Relaxed crystal structures

ZrSnSe4 (Imm2), relaxed in r2SCAN+rVV10:
{"group": "Imm2", "cell": {"a": 3.801, "b": 5.611, "c": 14.906}, "sites": [["Zr", "2a", 0, 0, 0], ["Sn", "2a", 0, 0, 0.317], ["Se", "2b", 0, 0.5, 0.3698], ["Se", "2b", 0, 0.5, 0.946], ["Se", "4d", 0, 0.2901, 0.6108]]}

ZrSnSe4 (P2/m), relaxed in r2SCAN+rVV10:
{"group": "P2/m", "cell": {"a": 6.692, "b": 3.798, "c": 6.172, "beta": 88.12}, "sites": [["Zr", "1a", 0, 0, 0], ["Sn", "1e", 0.5, 0.5, 0], ["Se", "2m", 0.3288, 0, 0.2532], ["Se", "2n", 0.8336, 0.5, 0.2561]]}

ZrSnSe4 (P-3m1), relaxed in r2SCAN+rVV10:
{"group": "P-3m1", "cell": {"a": 3.806, "c": 12.418}, "sites": [["Zr", "1a", 0, 0, 0], ["Sn", "1b", 0, 0, 0.5], ["Se", "2d", "1/3", "2/3", 0.1257], ["Se", "2d", "1/3", "2/3", 0.6274]]}
